Relaxed structures from a DFT study of the 180° domain wall on (10-10) in wurtzite Al0.833Mg0.083Ti0.083N

They can include metastable forms and reference structures, such as a clean host or a free molecule. Learned potentials proposed many of the starting structures, and made any amorphous part.

The alloy with the wall at one place (Al90Mg9N108Ti9), relaxed in r2SCAN+rVV10:
216
Lattice="9.9631 0 0 0 9.4381 0 0.0345 1.5738 24.5805" pbc="T T T"
N 2.714 2.28 0.95
Al 4.614 2.3 0.946
N 7.723 2.305 0.935
N 7.6 8.544 0.907
Mg 9.809 8.55 0.946
Al 9.708 2.287 0.951
N 2.776 5.42 1.034
Al 4.638 5.417 0.96
N 7.713 5.427 1.002
Al 9.677 5.424 0.982
Al 4.617 8.539 0.956
N 2.684 8.555 0.95
Al 2.152 0.708 1.846
N 5.227 0.717 1.802
Ti 7.159 0.679 1.79
N 5.25 3.838 1.831
N 0.25 3.852 1.83
Al 2.172 3.871 1.836
Al 7.11 3.853 1.826
N 5.229 6.979 1.833
N 0.272 0.815 1.909
N 0.297 6.873 1.921
Al 2.166 6.955 1.86
Al 7.108 7.002 1.865
N 2.788 0.6 3.598
N 2.77 3.924 3.605
Al 4.623 3.878 3.635
N 7.722 3.893 3.625
Al 9.664 3.856 3.647
Al 4.636 6.994 3.644
N 7.729 0.648 3.665
Al 4.639 0.662 3.653
Al 9.68 0.709 3.663
N 2.745 6.993 3.685
N 7.742 6.979 3.653
Al 9.648 6.97 3.659
N 5.291 8.546 4.415
N 5.274 2.292 4.536
Al 2.166 5.41 4.513
Al 2.152 8.563 4.517
N 0.054 2.287 4.584
Mg 2.157 2.264 4.568
Ti 7.223 2.288 4.579
N 0.253 5.406 4.588
N 5.247 5.423 4.559
Al 7.133 5.448 4.562
Al 7.126 8.506 4.572
N 0.234 8.56 4.553
N 2.751 5.384 6.347
Al 4.647 2.267 6.416
N 7.739 2.306 6.43
Al 9.654 2.289 6.399
Al 4.68 5.396 6.373
N 7.734 5.406 6.366
Al 9.633 5.383 6.37
N 7.731 8.542 6.385
N 2.597 8.576 6.369
Mg 4.691 8.576 6.351
Al 9.643 8.581 6.361
N 2.773 2.269 6.5
N 5.322 0.792 7.221
N 0.213 0.707 7.279
Al 2.139 0.729 7.313
Al 7.12 0.698 7.269
Al 2.174 3.815 7.303
N 0.262 3.853 7.305
N 5.239 3.856 7.289
Al 7.12 3.871 7.308
N 5.248 6.876 7.348
N 0.243 6.976 7.292
Ti 2.2 6.989 7.268
Al 7.116 6.964 7.252
N 2.584 0.681 9.118
Mg 4.644 0.734 9.084
N 7.752 0.733 9.093
Al 9.699 0.721 9.102
Al 4.646 3.834 9.106
Al 9.648 3.845 9.107
N 2.741 3.872 9.098
N 7.748 3.858 9.09
Al 4.68 6.941 9.109
N 7.751 6.934 9.077
N 2.75 6.983 9.127
Al 9.663 6.962 9.116
N 0.235 2.293 10.017
Al 2.161 2.281 10.002
Al 7.129 2.315 10.007
N 0.269 5.415 10.02
Al 2.178 5.392 10.041
N 5.232 5.404 10.036
Al 7.115 5.372 9.981
N 0.195 8.541 10.018
Al 2.14 8.576 10.019
Ti 7.203 8.556 9.983
N 5.289 2.386 10.068
N 5.342 8.445 10.066
N 2.783 2.376 11.734
N 2.786 8.458 11.741
Al 4.638 2.315 11.799
N 7.733 2.284 11.808
Al 9.646 2.271 11.833
N 2.742 5.418 11.846
Al 4.633 5.369 11.825
N 7.752 5.38 11.79
Al 9.697 5.394 11.833
Al 4.633 8.565 11.824
N 7.741 8.588 11.867
Al 9.7 8.581 11.852
N 0.254 3.842 12.736
Al 2.175 3.813 12.723
Al 7.142 3.808 12.728
N 5.269 3.855 12.746
N 0.231 6.987 12.736
Al 2.181 7.004 12.718
N 5.279 6.97 12.736
Ti 7.181 6.952 12.72
N 0.143 10.139 12.732
N 5.231 10.14 12.727
Mg 2.213 10.152 12.733
Al 7.13 10.206 12.716
N 2.795 3.716 14.468
Al 4.634 3.823 14.532
N 7.746 3.828 14.514
N 2.79 7.12 14.474
N 7.733 10.187 14.533
Al 9.682 10.158 14.537
Al 9.664 3.857 14.572
N 7.748 6.933 14.56
Al 4.624 6.979 14.554
Al 9.717 6.959 14.582
Al 4.632 10.173 14.55
N 2.803 10.132 14.693
N 0.252 2.263 15.421
Al 2.197 2.265 15.428
N 5.269 2.275 15.431
Al 7.158 2.316 15.42
Mg 2.277 5.402 15.422
N 5.202 5.414 15.395
Al 2.187 8.582 15.43
N 5.291 8.565 15.409
Ti 7.218 8.587 15.437
Al 7.155 5.336 15.452
N 0.163 5.418 15.453
N 0.196 8.57 15.452
Al 0.371 2.323 17.306
N 2.285 2.285 17.333
Al 5.287 2.286 17.318
N 7.243 2.284 17.32
N 7.168 5.312 17.28
Al 0.394 5.411 17.321
Al 5.296 5.377 17.3
N 2.31 8.568 17.329
Al 5.259 8.583 17.325
N 7.209 8.645 17.319
N 2.293 5.401 17.439
Al 0.391 8.531 17.351
N 9.688 3.848 18.077
Al 2.854 3.846 18.242
N 4.763 3.826 18.215
Al 7.853 3.876 18.195
Mg 7.852 6.919 18.228
Al 2.794 6.971 18.224
N 4.75 6.996 18.171
N 9.865 6.993 18.227
N 4.76 10.146 18.217
N 9.752 10.146 18.201
Al 2.837 10.158 18.194
Ti 7.834 10.18 18.231
N 2.412 3.823 20.04
Al 5.33 3.814 20.031
N 7.25 3.845 20.027
Mg 0.363 3.86 20.013
Al 0.397 6.989 20.036
N 2.284 10.153 20.004
Al 5.313 10.169 20.049
N 2.34 7.002 20.069
Ti 5.27 6.995 20.07
N 7.226 10.146 20.066
Al 0.382 10.154 20.071
N 7.15 7.007 20.179
Al 2.861 2.284 20.944
Al 2.821 5.374 20.948
Al 7.854 5.405 20.937
Al 2.809 8.602 20.947
Al 7.868 8.574 20.945
N 9.743 8.562 20.891
N 9.704 2.189 20.971
N 4.783 2.261 20.96
Al 7.859 2.301 20.967
N 4.774 5.386 20.982
N 9.695 5.54 20.985
N 4.747 8.616 20.978
Al 0.381 2.256 22.728
N 2.227 5.32 22.699
Al 0.368 5.407 22.731
Al 0.364 8.602 22.718
N 7.257 8.637 22.735
N 2.223 8.671 22.687
N 2.277 2.272 22.753
Al 5.338 2.272 22.783
N 7.23 2.285 22.766
Al 5.35 5.393 22.808
N 7.259 5.351 22.756
Al 5.345 8.599 22.81
N 9.734 10.142 23.53
Al 2.82 3.84 23.623
N 4.767 3.84 23.647
Al 7.878 3.811 23.618
N 9.765 3.836 23.635
Mg 2.81 6.998 23.614
N 9.699 7.006 23.64
Al 2.812 10.143 23.629
Al 7.891 10.181 23.613
N 5.025 6.995 23.684
Ti 7.723 7 23.659
N 4.757 10.147 23.653
